Relaxed crystal structures

PbMnO3 (P4mm), relaxed in r2SCANh:
{"group": "P4mm", "cell": {"a": 3.742, "c": 4.282}, "sites": [["Pb", "1a", 0, 0, 0], ["Mn", "1b", 0.5, 0.5, 0.5278], ["O", "1b", 0.5, 0.5, 0.1228], ["O", "2c", 0.5, 0, 0.6058]]}

Sr3PbMn4O12 (Im-3m), relaxed in r2SCAN+U:
{"group": "Im-3m", "cell": {"a": 7.615}, "sites": [["Sr", "6b", 0, 0.5, 0.5], ["Pb", "2a", 0, 0, 0], ["Mn", "8c", 0.25, 0.25, 0.25], ["O", "24h", 0, 0.2517, 0.2517]]}

BaSr2Mn3O9 (P4/mmm), relaxed in r2SCAN+U:
{"group": "P4/mmm", "cell": {"a": 3.836, "c": 11.498}, "sites": [["Ba", "1a", 0, 0, 0], ["Sr", "2g", 0, 0, 0.3361], ["Mn", "1d", 0.5, 0.5, 0.5], ["Mn", "2h", 0.5, 0.5, 0.1713], ["O", "1c", 0.5, 0.5, 0], ["O", "2e", 0, 0.5, 0.5], ["O", "2h", 0.5, 0.5, 0.3356], ["O", "4i", 0, 0.5, 0.1747]]}

Ba2Sr3Mn5O15 (P4/mmm), relaxed in r2SCAN+U:
{"group": "P4/mmm", "cell": {"a": 3.843, "c": 19.211}, "sites": [["Ba", "2g", 0, 0, 0.397], ["Sr", "1a", 0, 0, 0], ["Sr", "2g", 0, 0, 0.1962], ["Mn", "1d", 0.5, 0.5, 0.5], ["Mn", "2h", 0.5, 0.5, 0.0981], ["Mn", "2h", 0.5, 0.5, 0.2945], ["O", "1c", 0.5, 0.5, 0], ["O", "2e", 0, 0.5, 0.5], ["O", "2h", 0.5, 0.5, 0.1964], ["O", "2h", 0.5, 0.5, 0.3973], ["O", "4i", 0, 0.5, 0.098], ["O", "4i", 0, 0.5, 0.2924]]}

Sr3Pb2Mn5O15 (P4/mmm), relaxed in r2SCAN+U:
{"group": "P4/mmm", "cell": {"a": 3.812, "c": 19.076}, "sites": [["Sr", "1a", 0, 0, 0], ["Sr", "2g", 0, 0, 0.4007], ["Pb", "2g", 0, 0, 0.2003], ["Mn", "1d", 0.5, 0.5, 0.5], ["Mn", "2h", 0.5, 0.5, 0.0995], ["Mn", "2h", 0.5, 0.5, 0.3012], ["O", "1c", 0.5, 0.5, 0], ["O", "2e", 0, 0.5, 0.5], ["O", "2h", 0.5, 0.5, 0.2003], ["O", "2h", 0.5, 0.5, 0.4006], ["O", "4i", 0, 0.5, 0.0982], ["O", "4i", 0, 0.5, 0.3025]]}

Sr3Pb2Mn5O15 (R-3m), relaxed in r2SCAN+U:
{"group": "R-3m", "cell": {"a": 5.464, "c": 33.87}, "sites": [["Pb", "6c", 0, 0, 0.3667], ["Sr", "6c", 0, 0, 0.0985], ["Sr", "3b", 0, 0, 0.5], ["Mn", "3a", 0, 0, 0], ["Mn", "6c", 0, 0, 0.2704], ["Mn", "6c", 0, 0, 0.1966], ["O", "18h", 0.8357, 0.1643, 0.0323], ["O", "18h", 0.516, 0.484, 0.0997], ["O", "9d", 0.5, 0, 0.5]]}

Sr3Pb2Mn5O15 (R-3), relaxed in r2SCAN+U:
{"group": "R-3", "cell": {"a": 5.171, "c": 89.578}, "sites": [["Mn", "6c", 0, 0, 0.3333], ["Mn", "6c", 0, 0, 0.0777], ["Mn", "6c", 0, 0, 0.2562], ["Mn", "6c", 0, 0, 0.1358], ["Mn", "6c", 0, 0, 0.4701], ["Pb", "6c", 0, 0, 0.0238], ["Pb", "6c", 0, 0, 0.3859], ["Sr", "6c", 0, 0, 0.4322], ["Sr", "6c", 0, 0, 0.2192], ["Sr", "6c", 0, 0, 0.1727], ["O", "18f", 0, 0.6228, 0.0114], ["O", "18f", 0.3379, 0.2419, 0.0898], ["O", "18f", 0.3306, 0.0232, 0.0662], ["O", "18f", 0.6737, 0.9385, 0.1485], ["O", "18f", 0.6596, 0.7466, 0.124]]}
